Relaxed crystal structures

NaCaAg2Te4 (I4mm), relaxed in r2SCAN+rVV10:
{"group": "I4mm", "cell": {"a": 4.367, "c": 22.5}, "sites": [["Na", "2a", 0, 0, 0], ["Ag", "4b", 0, 0.5, 0.1259], ["Ca", "2a", 0, 0, 0.7602], ["Te", "2a", 0, 0, 0.2145], ["Te", "2a", 0, 0, 0.5444], ["Te", "4b", 0, 0.5, 0.3743]]}

NaAgPb5 (P4/mmm), relaxed in r2SCAN+rVV10:
{"group": "P4/mmm", "cell": {"a": 4.996, "c": 7.945}, "sites": [["Na", "1a", 0, 0, 0], ["Ag", "1b", 0, 0, 0.5], ["Pb", "1c", 0.5, 0.5, 0], ["Pb", "4i", 0, 0.5, 0.2893]]}

NaAgTe6 (Pm-3m), relaxed in r2SCAN+rVV10:
{"group": "Pm-3m", "cell": {"a": 6.15}, "sites": [["Na", "1a", 0, 0, 0], ["Ag", "1b", 0.5, 0.5, 0.5], ["Te", "3c", 0, 0.5, 0.5], ["Te", "3d", 0.5, 0, 0]]}

Na3AgBi4 (P4/mmm), relaxed in r2SCAN+rVV10:
{"group": "P4/mmm", "cell": {"a": 3.417, "c": 18.451}, "sites": [["Ag", "1a", 0, 0, 0], ["Na", "1b", 0, 0, 0.5], ["Na", "2g", 0, 0, 0.2455], ["Bi", "2h", 0.5, 0.5, 0.1099], ["Bi", "2h", 0.5, 0.5, 0.3709]]}

NaAgSn2Te4 (R-3m), relaxed in r2SCAN+rVV10:
{"group": "R-3m", "cell": {"a": 4.287, "c": 43.383}, "sites": [["Na", "3a", 0, 0, 0], ["Ag", "3b", 0, 0, 0.5], ["Sn", "6c", 0, 0, 0.2456], ["Te", "6c", 0, 0, 0.1299], ["Te", "6c", 0, 0, 0.3804]]}

NaAgTe6 (R-3m), relaxed in r2SCAN+rVV10:
{"group": "R-3m", "cell": {"a": 4.385, "c": 42.963}, "sites": [["Na", "3a", 0, 0, 0], ["Ag", "3b", 0, 0, 0.5], ["Te", "6c", 0, 0, 0.2446], ["Te", "6c", 0, 0, 0.131], ["Te", "6c", 0, 0, 0.3795]]}

NaAgTe6 (P4/mmm), relaxed in r2SCAN+rVV10:
{"group": "P4/mmm", "cell": {"a": 6.163, "c": 6.121}, "sites": [["Na", "1a", 0, 0, 0], ["Ag", "1c", 0.5, 0.5, 0], ["Te", "2f", 0, 0.5, 0], ["Te", "2e", 0, 0.5, 0.5], ["Te", "1b", 0, 0, 0.5], ["Te", "1d", 0.5, 0.5, 0.5]]}

NaAgTe6 (Cmmm), relaxed in r2SCAN+rVV10:
{"group": "Cmmm", "cell": {"a": 6.13, "b": 8.75, "c": 8.767}, "sites": [["Na", "2a", 0, 0, 0], ["Ag", "2c", 0.5, 0, 0.5], ["Te", "2b", 0.5, 0, 0], ["Te", "2d", 0, 0, 0.5], ["Te", "8n", 0, 0.259, 0.26]]}

NaAg2SbTe4 (P4/mmm), relaxed in r2SCAN+rVV10:
{"group": "P4/mmm", "cell": {"a": 5.987, "c": 5.977}, "sites": [["Na", "1a", 0, 0, 0], ["Sb", "1c", 0.5, 0.5, 0], ["Te", "2f", 0, 0.5, 0], ["Ag", "2e", 0, 0.5, 0.5], ["Te", "1b", 0, 0, 0.5], ["Te", "1d", 0.5, 0.5, 0.5]]}

Na2AgPb (F-43m), relaxed in PBEsol:
{"group": "F-43m", "cell": {"a": 7.161}, "sites": [["Pb", "4a", 0, 0, 0], ["Na", "4b", 0.5, 0.5, 0.5], ["Ag", "4c", 0.25, 0.25, 0.25], ["Na", "4d", 0.75, 0.75, 0.75]]}

NaAgPo6 (Pm-3m), relaxed in r2SCAN+rVV10:
{"group": "Pm-3m", "cell": {"a": 6.42}, "sites": [["Na", "1a", 0, 0, 0], ["Ag", "1b", 0.5, 0.5, 0.5], ["Po", "3c", 0, 0.5, 0.5], ["Po", "3d", 0.5, 0, 0]]}

NaAgIn4Pb (P4/mmm), relaxed in r2SCAN+rVV10:
{"group": "P4/mmm", "cell": {"a": 4.707, "c": 7.964}, "sites": [["Na", "1a", 0, 0, 0], ["Ag", "1b", 0, 0, 0.5], ["Pb", "1c", 0.5, 0.5, 0], ["In", "4i", 0, 0.5, 0.2951]]}

NaAgIn4Sn (P4/mmm), relaxed in PBEsol:
{"group": "P4/mmm", "cell": {"a": 4.699, "c": 7.769}, "sites": [["Na", "1a", 0, 0, 0], ["Ag", "1b", 0, 0, 0.5], ["Sn", "1c", 0.5, 0.5, 0], ["In", "4i", 0, 0.5, 0.2909]]}

NaAgIn5 (P4/mmm), relaxed in PBEsol:
{"group": "P4/mmm", "cell": {"a": 4.797, "c": 7.368}, "sites": [["Na", "1a", 0, 0, 0], ["Ag", "1b", 0, 0, 0.5], ["In", "1c", 0.5, 0.5, 0], ["In", "4i", 0, 0.5, 0.2863]]}

NaAgIn4Bi (P4/mmm), relaxed in r2SCAN+rVV10:
{"group": "P4/mmm", "cell": {"a": 4.699, "c": 8.125}, "sites": [["Na", "1a", 0, 0, 0], ["Ag", "1b", 0, 0, 0.5], ["Bi", "1c", 0.5, 0.5, 0], ["In", "4i", 0, 0.5, 0.2991]]}

NaAgIn4Pb (P4/mmm), relaxed in r2SCAN:
{"group": "P4/mmm", "cell": {"a": 4.747, "c": 8.004}, "sites": [["Na", "1a", 0, 0, 0], ["Ag", "1b", 0, 0, 0.5], ["Pb", "1c", 0.5, 0.5, 0], ["In", "4i", 0, 0.5, 0.2954]]}

NaAgIn4Pb (P4/nmm), relaxed in r2SCAN+rVV10:
{"group": "P4/nmm", "origin": 1, "cell": {"a": 4.646, "c": 16.281}, "sites": [["In", "2a", 0, 0, 0], ["In", "2b", 0, 0, 0.5], ["In", "4f", 0, 0, 0.2025], ["Ag", "2c", 0, 0.5, 0.1011], ["Na", "2c", 0, 0.5, 0.3501], ["Pb", "2c", 0, 0.5, 0.6559]]}

NaAgIn4Pb (P4/nmm), relaxed in r2SCAN+rVV10:
{"group": "P4/nmm", "origin": 1, "cell": {"a": 4.743, "c": 15.578}, "sites": [["In", "2a", 0, 0, 0], ["Pb", "2b", 0, 0, 0.5], ["In", "4f", 0, 0, 0.206], ["Ag", "2c", 0, 0.5, 0.1034], ["Na", "2c", 0, 0.5, 0.3484], ["In", "2c", 0, 0.5, 0.6585]]}

NaAgIn4Pb (P4/mmm), relaxed in r2SCAN+rVV10:
{"group": "P4/mmm", "cell": {"a": 4.562, "c": 8.429}, "sites": [["Pb", "1a", 0, 0, 0], ["Ag", "1b", 0, 0, 0.5], ["Na", "1c", 0.5, 0.5, 0], ["In", "4i", 0, 0.5, 0.2954]]}
